Relaxed structures from a DFT study of these cases:
- a single Co adatom on bare cubic TaN(100), distorted
- a 2-atom Co cluster on bare cubic TaN(100), distorted
- a 3-atom Co cluster on bare cubic TaN(100), distorted
- a 4-atom Co cluster on bare cubic TaN(100), distorted
- a 5-atom Co cluster on bare cubic TaN(100), distorted
- a 6-atom Co cluster on bare cubic TaN(100), distorted

They can include metastable forms and reference structures, such as a clean host or a free molecule. Learned potentials proposed many of the starting structures, and made any amorphous part.

A slab (CoN48Ta48), relaxed in PBEsol with the first 32 atoms held:
97
Lattice="12.4087 0 0 0 12.4087 0 0 0 23.4" pbc="T T F"
N 0 0 2
N 3.102 0 2
N 6.204 0 2
N 9.307 0 2
Ta 1.551 1.551 2
Ta 4.653 1.551 2
Ta 7.755 1.551 2
Ta 10.858 1.551 2
N 0 3.102 2
N 3.102 3.102 2
N 6.204 3.102 2
N 9.307 3.102 2
Ta 1.551 4.653 2
Ta 4.653 4.653 2
Ta 7.755 4.653 2
Ta 10.858 4.653 2
N 0 6.204 2
N 3.102 6.204 2
N 6.204 6.204 2
N 9.307 6.204 2
Ta 1.551 7.755 2
Ta 4.653 7.755 2
Ta 7.755 7.755 2
Ta 10.858 7.755 2
N 0 9.306 2
N 3.102 9.306 2
N 6.204 9.306 2
N 9.307 9.306 2
Ta 1.551 10.858 2
Ta 4.653 10.858 2
Ta 7.755 10.858 2
Ta 10.858 10.858 2
Ta 0.17 0 4.141
Ta 6.365 0 4.137
N 4.657 1.391 4.115
N 10.876 1.374 4.106
N 1.546 1.723 4.112
N 7.743 1.708 4.143
Ta 6.071 3.1 4.143
Ta 12.268 3.107 4.15
N 1.542 4.487 4.113
N 7.757 4.484 4.11
N 4.668 4.828 4.122
N 10.876 4.825 4.114
Ta 0.171 6.204 4.144
Ta 6.356 6.204 4.144
N 4.668 7.581 4.122
N 10.876 7.583 4.113
N 1.541 7.921 4.113
N 7.757 7.924 4.11
Ta 6.071 9.309 4.143
Ta 12.267 9.301 4.15
N 1.546 10.685 4.112
N 7.743 10.701 4.143
N 4.657 11.018 4.115
N 10.876 11.035 4.106
Ta 2.978 0 4.179
Ta 9.161 0 4.226
Ta 3.219 3.109 4.198
Ta 9.426 3.092 4.188
Ta 2.984 6.204 4.183
Ta 9.198 6.204 4.195
Ta 3.219 9.299 4.198
Ta 9.426 9.316 4.187
N 6.026 -0.001 6.232
Ta 1.619 1.588 6.202
Ta 4.553 1.65 6.218
Ta 10.849 1.608 6.194
Ta 1.604 4.636 6.205
Ta 4.573 4.599 6.21
Ta 10.799 4.616 6.204
Ta 7.819 4.689 6.2
Ta 7.819 7.719 6.2
Ta 1.603 7.771 6.204
Ta 4.573 7.809 6.21
Ta 10.799 7.792 6.204
Ta 1.619 10.82 6.201
Ta 4.552 10.758 6.218
Ta 10.849 10.8 6.194
Ta 7.898 1.539 6.329
Ta 7.897 10.87 6.328
N 0.045 0 6.383
N 6.205 3.116 6.387
N 0.006 6.204 6.393
N 6.208 6.204 6.395
N 6.205 9.293 6.387
N 3.098 0 6.512
N 9.467 0 6.506
N 0.001 3.123 6.463
N 0.001 9.285 6.463
N 9.296 3.105 6.612
N 3.109 6.204 6.554
N 9.343 6.204 6.588
N 9.295 9.304 6.612
N 3.058 3.134 6.689
N 3.058 9.274 6.688
Co 6.768 0.002 7.841

A slab (CoN48Ta48), relaxed in PBEsol with the first 32 atoms held:
97
Lattice="12.4087 0 0 0 12.4087 0 0 0 23.4" pbc="T T F"
N 0 0 2
N 3.102 0 2
N 6.204 0 2
N 9.307 0 2
Ta 1.551 1.551 2
Ta 4.653 1.551 2
Ta 7.755 1.551 2
Ta 10.858 1.551 2
N 0 3.102 2
N 3.102 3.102 2
N 6.204 3.102 2
N 9.307 3.102 2
Ta 1.551 4.653 2
Ta 4.653 4.653 2
Ta 7.755 4.653 2
Ta 10.858 4.653 2
N 0 6.204 2
N 3.102 6.204 2
N 6.204 6.204 2
N 9.307 6.204 2
Ta 1.551 7.755 2
Ta 4.653 7.755 2
Ta 7.755 7.755 2
Ta 10.858 7.755 2
N 0 9.306 2
N 3.102 9.306 2
N 6.204 9.306 2
N 9.307 9.306 2
Ta 1.551 10.858 2
Ta 4.653 10.858 2
Ta 7.755 10.858 2
Ta 10.858 10.858 2
Ta 0.171 -0.001 4.145
Ta 6.343 0 4.144
N 4.657 1.386 4.126
N 10.882 1.371 4.111
N 1.537 1.723 4.105
N 7.741 1.71 4.107
N 1.535 4.491 4.115
N 7.756 4.479 4.104
N 4.676 4.825 4.112
Ta 0.152 6.204 4.146
Ta 6.364 6.204 4.144
N 4.677 7.584 4.112
N 1.535 7.918 4.115
N 7.756 7.929 4.103
N 1.537 10.686 4.105
N 7.742 10.698 4.107
N 4.657 11.022 4.125
N 10.882 11.037 4.11
Ta 2.975 0 4.179
Ta 9.181 0 4.172
Ta 3.207 3.107 4.195
Ta 6.066 3.097 4.162
Ta 9.426 3.096 4.192
Ta 12.253 3.111 4.161
N 10.866 4.821 4.155
Ta 2.99 6.204 4.16
Ta 9.192 6.204 4.179
N 10.866 7.587 4.155
Ta 3.207 9.302 4.194
Ta 6.066 9.311 4.162
Ta 9.426 9.312 4.192
Ta 12.253 9.298 4.161
Ta 1.626 1.57 6.2
Ta 4.597 1.614 6.222
Ta 7.814 1.565 6.197
Ta 10.791 1.611 6.201
Ta 1.673 4.58 6.216
Ta 4.59 4.577 6.209
Ta 7.758 4.624 6.191
Ta 1.674 7.828 6.216
Ta 4.59 7.831 6.209
Ta 7.759 7.785 6.191
Ta 1.626 10.838 6.2
Ta 4.597 10.795 6.222
Ta 7.814 10.843 6.197
Ta 10.791 10.798 6.201
Ta 10.728 4.585 6.322
N 0.203 6.204 6.255
Ta 10.728 7.823 6.322
N 0.016 0 6.372
N 6.22 0 6.384
N 12.404 3.093 6.417
N 6.193 6.204 6.382
N 12.404 9.315 6.417
N 3.13 0 6.532
N 9.324 0 6.53
N 6.196 3.082 6.486
N 3.143 6.204 6.496
N 9.211 6.204 6.464
N 6.196 9.326 6.486
N 9.263 3.098 6.647
N 9.264 9.31 6.647
N 3.116 3.063 6.719
N 3.116 9.345 6.719
Co 11.815 6.203 7.824

A slab (CoN48Ta48), relaxed in PBEsol with the first 32 atoms held:
97
Lattice="12.4087 0 0 0 12.4087 0 0 0 23.4" pbc="T T F"
N 0 0 2
N 3.102 0 2
N 6.204 0 2
N 9.307 0 2
Ta 1.551 1.551 2
Ta 4.653 1.551 2
Ta 7.755 1.551 2
Ta 10.858 1.551 2
N 0 3.102 2
N 3.102 3.102 2
N 6.204 3.102 2
N 9.307 3.102 2
Ta 1.551 4.653 2
Ta 4.653 4.653 2
Ta 7.755 4.653 2
Ta 10.858 4.653 2
N 0 6.204 2
N 3.102 6.204 2
N 6.204 6.204 2
N 9.307 6.204 2
Ta 1.551 7.755 2
Ta 4.653 7.755 2
Ta 7.755 7.755 2
Ta 10.858 7.755 2
N 0 9.306 2
N 3.102 9.306 2
N 6.204 9.306 2
N 9.307 9.306 2
Ta 1.551 10.858 2
Ta 4.653 10.858 2
Ta 7.755 10.858 2
Ta 10.858 10.858 2
Ta 9.163 0.006 4.137
N 4.647 1.377 4.11
N 10.846 1.391 4.147
N 1.571 1.73 4.105
N 7.76 1.715 4.116
Ta 3.272 3.103 4.139
Ta 9.473 3.102 4.128
N 1.571 4.474 4.104
N 7.763 4.489 4.118
N 4.647 4.828 4.111
N 10.843 4.813 4.147
Ta 2.957 6.208 4.143
Ta 9.163 6.199 4.138
N 4.644 7.587 4.114
N 10.858 7.582 4.11
N 1.571 7.93 4.117
N 7.776 7.932 4.123
Ta 3.278 9.307 4.142
Ta 9.47 9.306 4.139
N 1.572 10.682 4.117
N 7.779 10.681 4.124
N 4.643 11.025 4.114
N 10.856 11.031 4.109
Ta 2.957 12.403 4.144
Ta 0.121 0.011 4.196
Ta 6.082 3.102 4.187
Ta 12.264 3.102 4.237
Ta 0.121 6.194 4.196
Ta 6.321 6.211 4.205
Ta 6.094 9.306 4.196
Ta 12.303 9.306 4.208
Ta 6.321 12.402 4.204
Ta 1.538 1.488 6.193
Ta 4.727 1.525 6.199
Ta 7.648 1.451 6.22
N 9.143 3.096 6.216
Ta 1.538 4.716 6.194
Ta 4.729 4.676 6.2
Ta 7.65 4.748 6.222
Ta 1.485 7.719 6.204
Ta 4.715 7.746 6.205
Ta 7.664 7.707 6.211
Ta 10.927 7.797 6.198
Ta 10.927 10.817 6.198
Ta 1.482 10.897 6.204
Ta 4.714 10.864 6.205
Ta 7.661 10.905 6.211
Ta 10.999 1.573 6.326
Ta 11.003 4.641 6.328
N 3.147 3.102 6.38
N 3.104 6.224 6.445
N 9.305 6.22 6.368
N 3.111 9.306 6.388
N 9.315 9.307 6.388
N 3.103 12.387 6.446
N 9.303 12.391 6.368
N 0.163 3.103 6.514
N 6.207 3.1 6.527
N 12.391 0 6.612
N 12.395 6.209 6.616
N 0.042 9.306 6.599
N 6.213 9.305 6.577
N 6.159 6.233 6.69
N 6.156 12.378 6.691
Co 9.845 3.118 7.837

A slab (CoN48Ta48, net moment 1.9 μB), relaxed in r2SCAN+rVV10 with the first 32 atoms held:
97
Lattice="12.4087 0 0 0 12.4087 0 0 0 23.4" pbc="T T F"
N 0 0 2
N 3.102 0 2
N 6.204 0 2
N 9.307 0 2
Ta 1.551 1.551 2
Ta 4.653 1.551 2
Ta 7.755 1.551 2
Ta 10.858 1.551 2
N 0 3.102 2
N 3.102 3.102 2
N 6.204 3.102 2
N 9.307 3.102 2
Ta 1.551 4.653 2
Ta 4.653 4.653 2
Ta 7.755 4.653 2
Ta 10.858 4.653 2
N 0 6.204 2
N 3.102 6.204 2
N 6.204 6.204 2
N 9.307 6.204 2
Ta 1.551 7.755 2
Ta 4.653 7.755 2
Ta 7.755 7.755 2
Ta 10.858 7.755 2
N 0 9.306 2
N 3.102 9.306 2
N 6.204 9.306 2
N 9.307 9.306 2
Ta 1.551 10.858 2
Ta 4.653 10.858 2
Ta 7.755 10.858 2
Ta 10.858 10.858 2
Ta 2.897 0.015 4.146
Ta 9.167 -0.001 4.124
N 4.614 1.373 4.117
N 10.854 1.39 4.142
N 7.766 1.716 4.128
N 1.561 1.759 4.129
Ta 3.301 3.106 4.146
Ta 9.462 3.109 4.089
N 1.566 4.46 4.143
N 7.761 4.495 4.133
N 4.611 4.838 4.108
Ta 2.896 6.203 4.144
Ta 9.165 6.207 4.122
N 4.609 7.569 4.119
N 7.766 7.933 4.146
N 1.6 7.951 4.103
Ta 9.451 9.316 4.12
N 1.6 10.674 4.11
N 10.861 11.031 4.138
N 4.61 11.054 4.104
Ta 0.141 0.013 4.22
Ta 6.301 0.004 4.24
Ta 6.068 3.104 4.192
N 10.851 4.827 4.15
Ta 0.135 6.2 4.221
Ta 6.296 6.207 4.236
N 10.852 7.595 4.156
Ta 3.328 9.312 4.155
Ta 6.064 9.309 4.188
Ta 12.316 9.308 4.235
N 7.763 10.69 4.163
Ta 12.265 3.109 4.316
Ta 1.503 1.503 6.217
Ta 4.773 1.482 6.222
N 9.193 3.107 6.197
Ta 1.502 4.691 6.224
Ta 4.774 4.722 6.217
Ta 4.755 7.67 6.228
Ta 7.622 7.653 6.242
Ta 1.44 7.803 6.212
Ta 10.967 7.858 6.246
Ta 10.972 10.75 6.237
Ta 1.441 10.801 6.218
Ta 4.759 10.938 6.219
Ta 7.629 10.956 6.248
Ta 7.632 1.426 6.261
Ta 10.97 1.675 6.349
Ta 7.631 4.779 6.262
N 9.29 6.226 6.345
N 9.296 12.392 6.342
N 3.162 3.105 6.351
Ta 10.97 4.525 6.354
N 3.073 6.218 6.418
N 3.125 9.306 6.35
N 9.309 9.308 6.362
N 3.073 12.395 6.417
N 6.218 3.103 6.529
N 6.216 9.306 6.546
N 12.364 0.009 6.582
N 12.36 6.193 6.587
N 0.187 3.099 6.659
N 6.173 6.216 6.914
N 0.042 9.305 6.853
N 6.172 12.398 6.907
Co 9.697 3.095 8.114

A slab (CoN48Ta48, net moment 0.6 μB), relaxed in RPBE with the first 32 atoms held:
97
Lattice="12.4087 0 0 0 12.4087 0 0 0 23.4" pbc="T T F"
N 0 0 2
N 3.102 0 2
N 6.204 0 2
N 9.307 0 2
Ta 1.551 1.551 2
Ta 4.653 1.551 2
Ta 7.755 1.551 2
Ta 10.858 1.551 2
N 0 3.102 2
N 3.102 3.102 2
N 6.204 3.102 2
N 9.307 3.102 2
Ta 1.551 4.653 2
Ta 4.653 4.653 2
Ta 7.755 4.653 2
Ta 10.858 4.653 2
N 0 6.204 2
N 3.102 6.204 2
N 6.204 6.204 2
N 9.307 6.204 2
Ta 1.551 7.755 2
Ta 4.653 7.755 2
Ta 7.755 7.755 2
Ta 10.858 7.755 2
N 0 9.306 2
N 3.102 9.306 2
N 6.204 9.306 2
N 9.307 9.306 2
Ta 1.551 10.858 2
Ta 4.653 10.858 2
Ta 7.755 10.858 2
Ta 10.858 10.858 2
Ta 2.94 0 4.192
Ta 9.187 0.008 4.177
N 4.629 1.388 4.156
N 10.859 1.404 4.197
N 1.555 1.732 4.157
N 7.761 1.701 4.18
Ta 3.269 3.102 4.187
Ta 6.088 3.102 4.241
Ta 9.448 3.102 4.151
N 1.555 4.472 4.157
N 7.761 4.502 4.18
N 4.629 4.816 4.156
N 10.858 4.8 4.198
Ta 2.94 6.203 4.192
Ta 9.186 6.195 4.177
N 4.628 7.588 4.157
N 10.859 7.598 4.175
N 1.584 7.929 4.159
N 7.772 7.911 4.187
Ta 3.29 9.307 4.201
Ta 6.09 9.306 4.243
Ta 9.443 9.307 4.175
N 1.583 10.683 4.159
N 7.772 10.702 4.187
N 4.629 11.025 4.156
N 10.86 11.014 4.175
Ta 0.121 0.007 4.263
Ta 6.293 -0.001 4.272
Ta 0.12 6.197 4.262
Ta 6.293 6.205 4.271
Ta 12.324 9.306 4.273
Ta 12.268 3.102 4.364
Ta 7.627 1.437 6.347
Ta 1.526 1.507 6.296
Ta 4.752 1.476 6.308
N 9.158 3.102 6.301
Ta 1.527 4.698 6.296
Ta 4.752 4.728 6.308
Ta 7.627 4.767 6.347
Ta 4.742 7.685 6.313
Ta 7.64 7.67 6.326
Ta 1.461 7.777 6.308
Ta 10.954 7.837 6.316
Ta 1.463 10.836 6.308
Ta 10.955 10.776 6.316
Ta 4.743 10.928 6.313
Ta 7.64 10.943 6.326
N 3.152 3.102 6.446
Ta 10.958 1.612 6.458
Ta 10.959 4.592 6.459
N 3.081 6.227 6.545
N 9.308 6.221 6.452
N 3.125 9.306 6.459
N 9.304 9.307 6.466
N 3.081 12.386 6.545
N 9.309 12.392 6.452
N 6.197 3.102 6.633
N 12.381 0.005 6.731
N 0.165 3.102 6.721
N 12.38 6.199 6.731
N 6.213 9.306 6.664
N 0.036 9.307 6.921
N 6.172 6.226 7.019
N 6.172 12.386 7.02
Co 9.78 3.102 8.049

A slab (Co2N48Ta48, net moment 1.3 μB), relaxed in PBEsol with the first 32 atoms held:
98
Lattice="12.4087 0 0 0 12.4087 0 0 0 23.4" pbc="T T F"
N 0 0 2
N 3.102 0 2
N 6.204 0 2
N 9.307 0 2
Ta 1.551 1.551 2
Ta 4.653 1.551 2
Ta 7.755 1.551 2
Ta 10.858 1.551 2
N 0 3.102 2
N 3.102 3.102 2
N 6.204 3.102 2
N 9.307 3.102 2
Ta 1.551 4.653 2
Ta 4.653 4.653 2
Ta 7.755 4.653 2
Ta 10.858 4.653 2
N 0 6.204 2
N 3.102 6.204 2
N 6.204 6.204 2
N 9.307 6.204 2
Ta 1.551 7.755 2
Ta 4.653 7.755 2
Ta 7.755 7.755 2
Ta 10.858 7.755 2
N 0 9.306 2
N 3.102 9.306 2
N 6.204 9.306 2
N 9.307 9.306 2
Ta 1.551 10.858 2
Ta 4.653 10.858 2
Ta 7.755 10.858 2
Ta 10.858 10.858 2
N 4.647 1.386 4.108
N 10.854 1.385 4.114
N 1.564 1.72 4.112
N 7.773 1.724 4.115
Ta 3.249 3.102 4.141
Ta 9.471 3.102 4.141
N 1.565 4.484 4.112
N 7.773 4.48 4.115
N 4.647 4.818 4.108
N 10.854 4.819 4.114
N 10.851 7.588 4.113
N 1.553 7.919 4.122
N 7.762 7.919 4.115
Ta 3.27 9.306 4.134
Ta 6.04 9.306 4.128
N 1.553 10.694 4.122
N 7.763 10.694 4.115
N 10.851 11.024 4.113
Ta 0.121 0.002 4.195
Ta 9.169 0.007 4.163
Ta 6.088 3.102 4.187
Ta 12.283 3.102 4.174
Ta 0.121 6.202 4.195
Ta 2.966 6.21 4.156
Ta 6.33 6.209 4.197
Ta 9.169 6.197 4.163
N 4.652 7.599 4.176
Ta 9.459 9.306 4.152
Ta 12.286 9.306 4.177
N 4.652 11.014 4.176
Ta 2.966 12.403 4.156
Ta 6.33 12.403 4.197
Ta 1.493 1.496 6.206
Ta 7.713 1.513 6.206
Ta 10.911 1.538 6.203
Ta 4.713 1.597 6.2
Ta 4.713 4.608 6.2
Ta 1.494 4.708 6.205
Ta 7.714 4.691 6.206
Ta 10.911 4.665 6.203
Ta 1.461 7.685 6.239
Ta 7.76 7.665 6.23
Ta 10.906 7.728 6.201
N 2.956 9.306 6.204
N 6.342 9.306 6.234
Ta 1.461 10.928 6.239
Ta 7.759 10.948 6.231
Ta 10.906 10.885 6.201
N 3.104 0.028 6.438
N 3.101 3.102 6.411
N 9.32 3.102 6.406
N 3.104 6.175 6.438
Ta 4.689 7.651 6.379
N 9.339 9.306 6.395
Ta 4.689 10.961 6.379
N 9.327 0.032 6.498
N 0.021 3.102 6.534
N 9.327 6.172 6.498
N 12.394 9.306 6.512
N 6.194 0.035 6.575
N 6.247 3.102 6.569
N 6.194 6.169 6.576
N 12.373 0.025 6.662
N 12.373 6.179 6.661
Co 3.509 9.306 7.898
Co 5.793 9.307 7.932

A slab (Co2N48Ta48, net moment 1.5 μB), relaxed in PBEsol with the first 32 atoms held:
98
Lattice="12.4087 0 0 0 12.4087 0 0 0 23.4" pbc="T T F"
N 0 0 2
N 3.102 0 2
N 6.204 0 2
N 9.307 0 2
Ta 1.551 1.551 2
Ta 4.653 1.551 2
Ta 7.755 1.551 2
Ta 10.858 1.551 2
N 0 3.102 2
N 3.102 3.102 2
N 6.204 3.102 2
N 9.307 3.102 2
Ta 1.551 4.653 2
Ta 4.653 4.653 2
Ta 7.755 4.653 2
Ta 10.858 4.653 2
N 0 6.204 2
N 3.102 6.204 2
N 6.204 6.204 2
N 9.307 6.204 2
Ta 1.551 7.755 2
Ta 4.653 7.755 2
Ta 7.755 7.755 2
Ta 10.858 7.755 2
N 0 9.306 2
N 3.102 9.306 2
N 6.204 9.306 2
N 9.307 9.306 2
Ta 1.551 10.858 2
Ta 4.653 10.858 2
Ta 7.755 10.858 2
Ta 10.858 10.858 2
N 4.638 1.388 4.133
N 10.865 1.385 4.119
N 7.771 1.73 4.11
Ta 3.236 3.102 4.123
Ta 9.466 3.103 4.145
N 7.77 4.474 4.11
N 4.638 4.816 4.133
N 10.866 4.819 4.119
Ta 2.96 6.209 4.142
N 4.658 7.589 4.106
N 10.84 7.59 4.106
N 1.559 7.936 4.109
N 7.764 7.912 4.123
Ta 3.252 9.307 4.143
Ta 9.452 9.307 4.14
N 1.558 10.678 4.109
N 7.763 10.7 4.123
N 4.659 11.024 4.106
N 10.841 11.022 4.106
Ta 2.96 12.403 4.142
Ta 6.322 0.014 4.198
Ta 9.166 0.006 4.164
N 1.557 1.698 4.176
Ta 6.079 3.102 4.181
Ta 12.293 3.102 4.154
N 1.556 4.505 4.176
Ta 0.125 6.206 4.202
Ta 6.322 6.191 4.198
Ta 9.167 6.197 4.165
Ta 6.087 9.306 4.191
Ta 12.272 9.306 4.176
Ta 0.125 12.407 4.203
Ta 7.707 1.506 6.205
Ta 10.849 1.483 6.228
N 3.209 3.102 6.208
Ta 7.708 4.699 6.205
Ta 10.847 4.72 6.227
Ta 1.492 7.728 6.197
Ta 7.699 7.721 6.216
Ta 10.902 7.748 6.197
Ta 4.705 7.777 6.196
Ta 4.705 10.835 6.197
Ta 1.492 10.885 6.198
Ta 7.698 10.893 6.216
Ta 10.902 10.864 6.197
Ta 4.772 1.554 6.254
N 12.296 3.103 6.292
Ta 4.772 4.65 6.254
Ta 1.505 1.407 6.363
N 9.306 3.102 6.385
Ta 1.505 4.797 6.363
N 3.114 6.232 6.408
N 3.107 9.307 6.418
N 9.311 9.306 6.404
N 3.114 12.381 6.408
N 9.277 6.238 6.503
N -0.001 9.306 6.543
N 9.277 12.375 6.501
N 6.271 3.102 6.553
N 6.196 6.231 6.636
N 12.372 6.244 6.596
N 6.227 9.306 6.57
N 6.196 12.382 6.636
N 12.372 12.368 6.597
Co 2.756 3.103 7.913
Co 0.49 3.101 7.97

A slab (Co2N48Ta48, net moment 1.1 μB), relaxed in PBEsol with the first 32 atoms held:
98
Lattice="12.4087 0 0 0 12.4087 0 0 0 23.4" pbc="T T F"
N 0 0 2
N 3.102 0 2
N 6.204 0 2
N 9.307 0 2
Ta 1.551 1.551 2
Ta 4.653 1.551 2
Ta 7.755 1.551 2
Ta 10.858 1.551 2
N 0 3.102 2
N 3.102 3.102 2
N 6.204 3.102 2
N 9.307 3.102 2
Ta 1.551 4.653 2
Ta 4.653 4.653 2
Ta 7.755 4.653 2
Ta 10.858 4.653 2
N 0 6.204 2
N 3.102 6.204 2
N 6.204 6.204 2
N 9.307 6.204 2
Ta 1.551 7.755 2
Ta 4.653 7.755 2
Ta 7.755 7.755 2
Ta 10.858 7.755 2
N 0 9.306 2
N 3.102 9.306 2
N 6.204 9.306 2
N 9.307 9.306 2
Ta 1.551 10.858 2
Ta 4.653 10.858 2
Ta 7.755 10.858 2
Ta 10.858 10.858 2
Ta 9.154 0.002 4.139
N 4.655 1.392 4.112
N 10.847 1.373 4.105
N 1.584 1.72 4.141
N 7.766 1.725 4.112
Ta 3.263 3.108 4.134
Ta 9.469 3.099 4.141
N 1.558 4.471 4.118
N 7.783 4.485 4.122
N 4.646 4.835 4.119
N 10.83 4.821 4.122
Ta 2.941 6.198 4.134
Ta 9.144 6.207 4.141
N 4.62 7.586 4.141
N 10.847 7.581 4.112
N 1.549 7.913 4.112
N 7.766 7.932 4.105
Ta 3.26 9.33 4.128
Ta 9.459 9.303 4.139
N 7.757 10.678 4.099
N 10.855 11.036 4.099
Ta 2.944 12.384 4.128
Ta 0.144 0.008 4.208
Ta 6.096 3.115 4.204
Ta 12.301 3.094 4.196
Ta 0.108 6.191 4.204
Ta 6.312 6.212 4.195
Ta 6.06 9.298 4.208
Ta 12.287 9.31 4.193
N 1.545 10.695 4.164
N 4.659 11.019 4.164
Ta 6.326 12.404 4.193
N 3.201 0.13 6.201
Ta 7.707 1.565 6.198
Ta 10.893 1.564 6.189
Ta 4.76 1.676 6.219
Ta 4.732 4.639 6.205
Ta 10.923 4.608 6.205
Ta 1.472 4.667 6.204
Ta 7.69 4.697 6.205
Ta 1.444 7.63 6.218
Ta 7.72 7.742 6.189
Ta 10.906 7.742 6.198
N 3.003 9.176 6.201
Ta 10.866 10.816 6.187
Ta 7.747 10.898 6.187
Ta 1.436 1.487 6.275
Ta 4.768 7.82 6.275
N 9.294 0.019 6.432
N 3.115 3.128 6.375
N 9.31 3.11 6.42
N 3.089 6.178 6.375
N 9.303 6.196 6.42
N 9.318 9.287 6.433
Ta 1.397 10.839 6.355
Ta 4.806 10.876 6.356
N 6.307 9.324 6.546
N 12.305 12.391 6.545
N 6.221 0.031 6.552
N 0.013 3.077 6.605
N 6.27 3.153 6.65
N 6.191 6.229 6.604
N 12.342 6.153 6.649
N 12.392 9.275 6.552
Co 3.279 9.712 7.868
Co 2.925 12.004 7.868

A slab (Co2N48Ta48, net moment 1.1 μB), relaxed in PBEsol with the first 32 atoms held:
98
Lattice="12.4087 0 0 0 12.4087 0 0 0 23.4" pbc="T T F"
N 0 0 2
N 3.102 0 2
N 6.204 0 2
N 9.307 0 2
Ta 1.551 1.551 2
Ta 4.653 1.551 2
Ta 7.755 1.551 2
Ta 10.858 1.551 2
N 0 3.102 2
N 3.102 3.102 2
N 6.204 3.102 2
N 9.307 3.102 2
Ta 1.551 4.653 2
Ta 4.653 4.653 2
Ta 7.755 4.653 2
Ta 10.858 4.653 2
N 0 6.204 2
N 3.102 6.204 2
N 6.204 6.204 2
N 9.307 6.204 2
Ta 1.551 7.755 2
Ta 4.653 7.755 2
Ta 7.755 7.755 2
Ta 10.858 7.755 2
N 0 9.306 2
N 3.102 9.306 2
N 6.204 9.306 2
N 9.307 9.306 2
Ta 1.551 10.858 2
Ta 4.653 10.858 2
Ta 7.755 10.858 2
Ta 10.858 10.858 2
Ta 2.949 -0.001 4.148
Ta 6.372 0 4.121
Ta 9.137 0 4.128
N 4.648 1.385 4.113
N 10.859 1.382 4.12
N 1.557 1.722 4.11
N 1.555 4.484 4.114
N 7.763 4.482 4.108
N 4.636 4.828 4.119
N 10.837 4.824 4.112
Ta 2.935 6.204 4.139
Ta 9.149 6.203 4.13
N 4.635 7.581 4.119
N 10.837 7.585 4.112
N 1.555 7.925 4.114
N 7.764 7.925 4.108
N 1.556 10.686 4.111
N 4.649 11.023 4.112
N 10.858 11.027 4.12
Ta 0.123 0 4.181
N 7.757 1.712 4.175
Ta 3.243 3.108 4.162
Ta 6.077 3.094 4.209
Ta 9.45 3.093 4.152
Ta 12.286 3.103 4.203
Ta 0.121 6.204 4.184
Ta 6.32 6.204 4.197
Ta 3.243 9.301 4.162
Ta 6.076 9.313 4.208
Ta 9.45 9.316 4.151
Ta 12.285 9.305 4.203
N 7.757 10.696 4.175
N 9.444 0 6.198
Ta 1.504 1.571 6.197
Ta 4.652 1.64 6.232
Ta 10.956 1.619 6.235
Ta 1.49 4.65 6.201
Ta 4.698 4.614 6.207
Ta 10.924 4.604 6.202
Ta 7.687 4.708 6.198
Ta 7.686 7.699 6.198
Ta 1.491 7.759 6.201
Ta 4.697 7.793 6.206
Ta 10.925 7.804 6.203
Ta 1.505 10.837 6.197
Ta 4.65 10.768 6.23
Ta 10.955 10.789 6.235
N 6.08 12.407 6.224
N 3.074 0 6.391
Ta 7.717 1.646 6.376
N 9.308 3.132 6.418
N 3.086 6.204 6.403
N 9.302 6.204 6.402
N 9.307 9.274 6.418
Ta 7.717 10.761 6.376
N 0.013 -0.001 6.524
N 3.084 3.133 6.486
N 3.083 9.274 6.487
N 6.22 3.138 6.574
N 6.154 6.203 6.585
N 12.384 6.204 6.558
N 6.218 9.27 6.573
N 0.04 3.125 6.659
N 0.04 9.284 6.659
Co 6.592 0 7.928
Co 8.882 12.406 7.891

A slab (Co2N48Ta48, net moment 2.9 μB), relaxed in r2SCAN+rVV10 with the first 32 atoms held:
98
Lattice="12.4087 0 0 0 12.4087 0 0 0 23.4" pbc="T T F"
N 0 0 2
N 3.102 0 2
N 6.204 0 2
N 9.307 0 2
Ta 1.551 1.551 2
Ta 4.653 1.551 2
Ta 7.755 1.551 2
Ta 10.858 1.551 2
N 0 3.102 2
N 3.102 3.102 2
N 6.204 3.102 2
N 9.307 3.102 2
Ta 1.551 4.653 2
Ta 4.653 4.653 2
Ta 7.755 4.653 2
Ta 10.858 4.653 2
N 0 6.204 2
N 3.102 6.204 2
N 6.204 6.204 2
N 9.307 6.204 2
Ta 1.551 7.755 2
Ta 4.653 7.755 2
Ta 7.755 7.755 2
Ta 10.858 7.755 2
N 0 9.306 2
N 3.102 9.306 2
N 6.204 9.306 2
N 9.307 9.306 2
Ta 1.551 10.858 2
Ta 4.653 10.858 2
Ta 7.755 10.858 2
Ta 10.858 10.858 2
Ta 9.109 0.017 4.13
N 4.648 1.402 4.14
N 10.84 1.366 4.131
N 7.777 1.754 4.108
Ta 3.257 3.12 4.118
Ta 9.507 3.105 4.143
N 7.798 4.479 4.133
N 4.641 4.85 4.139
N 10.803 4.851 4.11
Ta 2.939 6.21 4.117
Ta 9.098 6.226 4.14
N 10.824 7.577 4.137
N 1.547 7.931 4.128
N 7.764 7.968 4.1
Ta 3.256 9.332 4.123
Ta 9.497 9.315 4.133
N 1.545 10.703 4.144
N 7.775 10.675 4.128
N 10.832 11.065 4.103
Ta 2.939 12.404 4.113
Ta 6.331 0.005 4.213
N 1.572 1.738 4.168
Ta 6.101 3.125 4.245
Ta 12.284 3.103 4.214
N 1.553 4.484 4.15
Ta 0.093 6.202 4.238
Ta 6.322 6.222 4.215
N 4.619 7.597 4.168
Ta 12.27 9.321 4.219
N 4.646 11.038 4.156
Ta 0.134 0.019 4.265
Ta 6.061 9.314 4.265
N 3.19 0.092 6.221
Ta 10.892 1.547 6.213
Ta 7.659 1.602 6.205
Ta 4.761 4.592 6.231
Ta 7.669 4.639 6.223
Ta 10.944 4.649 6.208
Ta 1.443 4.71 6.235
Ta 1.414 7.595 6.238
Ta 7.71 7.745 6.191
Ta 10.945 7.694 6.226
N 3.003 9.21 6.238
Ta 10.911 10.807 6.193
Ta 7.7 10.892 6.207
Ta 1.407 1.418 6.323
Ta 4.77 1.713 6.261
N 3.108 3.137 6.349
Ta 4.784 7.885 6.306
N 9.261 0.019 6.399
N 9.322 3.114 6.414
N 3.084 6.182 6.352
N 9.283 6.194 6.408
N 9.343 9.29 6.401
Ta 4.804 10.81 6.355
Ta 1.393 10.91 6.355
N 6.188 0.029 6.557
N 0.023 3.067 6.6
N 6.177 6.234 6.596
N 0.012 9.273 6.567
N 6.355 9.316 6.659
N 12.251 12.392 6.666
N 6.267 3.146 6.81
N 12.339 6.153 6.81
Co 3.224 9.834 8.009
Co 2.922 12.114 8.035
